Relaxed surfaces of HfZr4N6 (Cmcm)

Miller indices refer to the conventional cell with roughly a = 3.2 Å, b = 10.7 Å, c = 16.2 Å. A slab's termination, or an adsorbate's site, needn't be the most stable one. Unless it was free, the lattice is the bulk crystal's, which may come from another functional.

A (001) slab with C added as an adsorbate (1 C, 8 Hf, 48 N and 32 Zr atoms), relaxed in RPBE with the first 68 atoms held:
89
Lattice="6.3199 0 0 0 10.6994 0 0 0 31.2665" pbc="T T F"
N 0 2.32 6.286
N 3.16 2.32 6.286
Hf 1.58 3.494 6.879
Hf 4.74 3.494 6.879
N 0 5.035 7.503
N 3.16 5.035 7.503
N 1.58 10.327 7.692
N 4.74 10.327 7.692
Zr 0 0.937 7.84
Zr 3.16 0.937 7.84
Zr 1.58 6.32 8.395
Zr 4.74 6.32 8.395
N 1.58 2.501 8.827
N 4.74 2.501 8.827
N 0 7.773 9.003
N 3.16 7.773 9.003
Zr 1.58 9.296 9.452
Zr 4.74 9.296 9.452
Zr 0 3.961 9.644
Zr 3.16 3.961 9.644
N 0 10.698 10.293
N 3.16 10.698 10.293
N 1.58 5.366 10.413
N 4.74 5.366 10.413
Zr 1.58 1.455 10.977
Zr 4.74 1.455 10.977
Zr 0 6.813 11.138
Zr 3.16 6.813 11.138
N 0 2.874 11.723
N 3.16 2.874 11.723
N 1.58 8.295 11.725
N 4.74 8.295 11.725
Zr 1.58 4.28 12.517
Zr 4.74 4.28 12.517
Zr 0 9.587 12.604
Zr 3.16 9.587 12.604
N 1.58 0.473 12.963
N 4.74 0.473 12.963
N 0 5.823 13.115
N 3.16 5.823 13.115
Hf 0 1.584 14.311
Hf 3.16 1.584 14.311
N 1.58 3.135 14.367
N 4.74 3.135 14.367
N 0 8.485 14.4
N 3.16 8.485 14.4
Hf 1.58 6.934 14.456
Hf 4.74 6.934 14.456
N 1.58 0.473 15.652
N 4.74 0.473 15.652
N 0 5.822 15.804
N 3.16 5.822 15.804
Zr 1.58 4.237 16.163
Zr 4.74 4.237 16.163
Zr 0 9.63 16.249
Zr 3.16 9.63 16.249
N 0 2.946 17.042
N 3.16 2.946 17.042
N 1.58 8.224 17.044
N 4.74 8.224 17.044
Zr 1.58 1.464 17.628
Zr 4.74 1.464 17.628
Zr 0 6.804 17.789
Zr 3.16 6.804 17.789
N 0 0.016 18.354
N 3.16 0.016 18.354
N 1.58 5.348 18.474
N 4.74 5.348 18.474
Zr 1.58 9.291 19.128
Zr 4.74 9.292 19.122
Zr 0.002 3.956 19.309
Zr 3.158 3.956 19.309
N 1.58 2.418 19.73
N 4.74 2.401 19.778
N 3.172 7.854 19.939
N 6.308 7.854 19.939
Zr 3.161 1.037 20.472
Zr 6.319 1.037 20.472
Zr 1.58 6.302 20.9
Zr 4.74 6.309 20.944
N 1.58 10.19 20.953
N 3.166 4.993 21.062
N 6.314 4.993 21.062
N 4.74 10.343 21.166
Hf 0.003 8.86 21.983
Hf 3.157 8.86 21.983
C 1.58 0.203 22.133
N 1.58 7.652 22.47
N 4.74 7.7 22.527

A (001) slab (2 Hf, 12 N and 8 Zr atoms), relaxed in r2SCAN with the first 8 atoms held:
22
Lattice="3.134 0 0 1.567 5.3143 0 0 0 29.7833" pbc="T T F"
Zr 1.567 1.43 12.285
N 3.134 2.881 12.904
Zr 1.567 4.212 13.76
N 1.567 0.454 14.229
Hf 3.134 1.543 15.554
N 1.567 3.079 15.554
N 1.567 0.454 16.88
Zr 1.567 4.212 17.349
N 3.134 2.153 7.585
Hf 1.567 3.331 8.108
N 3.134 4.819 8.787
Zr 3.134 0.968 9.285
N 1.567 2.434 10.064
Zr 3.134 3.891 10.866
N 1.567 5.307 11.571
N 3.134 2.91 18.207
Zr 1.567 1.459 18.803
N 1.567 5.304 19.61
Zr 3.134 3.867 20.424
N 1.567 2.409 20.89
Zr 3.134 0.922 21.625
N 3.134 5.047 22.136

A (130) slab (10 Hf, 60 N and 40 Zr atoms), relaxed in r2SCAN:
110
Lattice="7.0952 0 0 0 16.1089 0 0 0 27.3513" pbc="T T F"
N 6.214 4.027 7.626
Hf 4.069 4.027 8.085
Zr 0.043 2.291 8.34
N 2.262 2.698 8.268
N 2.262 5.357 8.268
Zr 0.043 5.764 8.34
N 5.133 1.388 8.615
N 5.133 6.667 8.615
Zr 3.003 0.833 8.834
Zr 3.003 7.221 8.834
N 0.874 0.014 8.942
N 0.874 8.041 8.942
Zr 5.874 8.744 9.267
Zr 5.874 15.419 9.267
N 3.707 9.283 9.388
N 3.707 14.88 9.388
Zr 1.734 10.191 9.724
Zr 1.734 13.973 9.724
N 6.557 10.644 9.897
N 6.557 13.519 9.897
N 4.199 4.027 10.04
Hf 1.949 4.027 10.125
N 2.657 12.082 10.179
N 0.157 2.705 10.424
N 0.157 5.349 10.424
Hf 4.836 12.082 10.419
Zr 5.116 2.178 10.712
Zr 5.116 5.876 10.712
N 3.033 1.378 10.88
N 3.033 6.676 10.88
Zr 0.913 0.728 11.153
Zr 0.913 7.327 11.153
N 5.879 0.011 11.283
N 5.879 8.044 11.283
Zr 3.793 8.787 11.574
Zr 3.793 15.377 11.574
N 1.694 9.494 11.672
N 1.694 14.67 11.672
Zr 6.714 10.236 12.046
Zr 6.714 13.928 12.046
N 4.521 10.781 12.167
N 4.521 13.382 12.167
N 2.118 4.027 12.271
Hf 7.024 4.027 12.494
Hf 2.651 12.082 12.61
N 0.494 12.082 12.714
N 5.197 2.721 12.887
N 5.197 5.334 12.887
Zr 2.982 2.227 12.971
Zr 2.982 5.827 12.971
N 0.917 1.474 13.214
N 0.917 6.581 13.214
Zr 5.939 0.717 13.467
Zr 5.939 7.338 13.467
N 3.808 0 13.676
N 3.808 8.054 13.676
Zr 1.677 8.771 13.885
Zr 1.677 15.392 13.885
N 6.699 9.528 14.138
N 6.699 14.635 14.138
Zr 4.634 10.282 14.38
Zr 4.634 13.882 14.38
N 2.419 10.775 14.464
N 2.419 13.388 14.464
N 0.026 4.027 14.638
Hf 4.965 4.027 14.741
Hf 0.591 12.082 14.858
N 5.498 12.082 15.08
N 3.095 2.727 15.185
N 3.095 5.328 15.185
Zr 0.902 2.181 15.306
Zr 0.902 5.873 15.306
N 5.922 1.439 15.679
N 5.922 6.615 15.679
Zr 3.823 0.732 15.777
Zr 3.823 7.322 15.777
N 1.736 8.065 16.069
N 1.736 16.098 16.069
Zr 6.703 8.782 16.199
Zr 6.703 15.381 16.199
N 4.582 9.433 16.471
N 4.582 14.731 16.471
Zr 2.499 10.233 16.64
Zr 2.499 13.93 16.64
Hf 2.78 4.027 16.932
N 0.364 10.76 16.927
N 0.364 13.404 16.927
N 4.958 4.027 17.172
Hf 5.666 12.082 17.226
N 3.417 12.082 17.311
N 1.059 2.59 17.454
N 1.059 5.465 17.454
Zr 5.881 2.136 17.627
Zr 5.881 5.918 17.627
N 3.909 1.229 17.963
N 3.909 6.826 17.963
Zr 1.741 0.69 18.084
Zr 1.741 7.365 18.084
N 6.741 8.068 18.409
N 6.741 16.095 18.409
Zr 4.613 8.888 18.517
Zr 4.613 15.276 18.517
N 2.483 9.442 18.736
N 2.483 14.721 18.736
Zr 0.477 10.345 19.011
Zr 0.477 13.818 19.011
N 5.354 10.752 19.084
N 5.354 13.411 19.084
Hf 3.547 12.082 19.266
N 1.402 12.082 19.725

A (025) slab (8 Hf, 48 N and 32 Zr atoms), relaxed in r2SCAN with the first 36 atoms held:
88
Lattice="3.134 0 0 1.567 31.0731 0 0 0 25.9363" pbc="T T F"
N 3.134 16.02 10.952
N 3.134 19.175 11.316
Zr 1.567 17.594 11.358
Hf 1.567 14.401 11.521
Zr 1.567 20.737 11.539
Zr 1.567 2.444 11.593
Zr 3.134 5.374 11.645
Zr 1.567 8.259 11.62
N 3.134 22.353 11.633
Zr 3.134 11.189 11.672
Zr 1.567 23.969 11.726
Hf 1.567 30.305 11.744
N 3.134 25.531 11.949
Zr 1.567 27.113 11.907
N 3.134 28.686 12.313
N 1.567 0.545 12.54
N 3.134 3.532 12.801
N 1.567 6.295 12.926
N 3.134 9.089 13.01
N 1.567 11.883 13.094
N 3.134 14.645 13.219
N 1.567 17.632 13.48
N 1.567 20.564 13.707
Zr 3.134 22.138 14.113
N 1.567 23.72 14.071
Zr 3.134 6.989 14.348
Hf 3.134 18.946 14.276
Zr 3.134 25.282 14.294
Zr 1.567 9.919 14.4
Zr 3.134 12.803 14.376
Zr 1.567 15.733 14.427
N 1.567 26.897 14.388
Hf 1.567 3.776 14.499
Zr 3.134 28.513 14.481
Zr 1.567 0.584 14.662
N 1.567 30.075 14.704
N 1.567 30.808 7.811
N 1.567 2.776 7.881
N 3.134 5.72 7.999
N 1.567 8.742 8.1
N 1.567 11.641 8.314
Zr 1.567 0.875 8.617
Zr 3.134 13.017 8.62
N 1.567 14.695 8.558
Zr 3.134 3.765 8.709
Zr 1.567 6.762 8.722
Hf 3.134 9.875 8.747
Zr 3.134 16.178 8.868
N 1.567 17.762 8.926
Zr 1.567 29.194 8.979
Zr 3.134 19.386 9.11
N 1.567 20.94 9.095
Zr 3.134 22.49 9.414
N 1.567 24.116 9.375
N 1.567 27.085 9.635
Hf 3.134 25.648 9.684
N 3.134 30.039 10.105
N 3.134 1.75 10.237
N 1.567 4.529 10.416
N 3.134 7.351 10.488
N 1.567 10.135 10.605
N 3.134 13.08 10.72
N 3.134 2.182 15.117
N 3.134 5.102 15.306
N 1.567 8.047 15.419
N 3.134 10.85 15.549
N 1.567 13.697 15.65
N 3.134 16.497 15.8
N 1.567 19.281 16.003
N 3.134 22.153 16.343
Hf 1.567 23.623 16.349
N 3.134 25.129 16.646
Zr 1.567 26.763 16.606
N 3.134 28.312 16.933
Zr 1.567 29.865 16.912
Zr 3.134 20.251 17.044
N 1.567 0.414 17.106
Zr 3.134 2.003 17.184
Zr 1.567 17.224 17.161
Hf 3.134 8.295 17.273
Zr 1.567 11.411 17.304
Zr 3.134 14.393 17.321
Zr 3.134 5.159 17.407
N 1.567 3.493 17.5
N 1.567 6.551 17.711
N 1.567 9.447 17.921
N 3.134 12.476 18.044
N 1.567 15.482 18.122
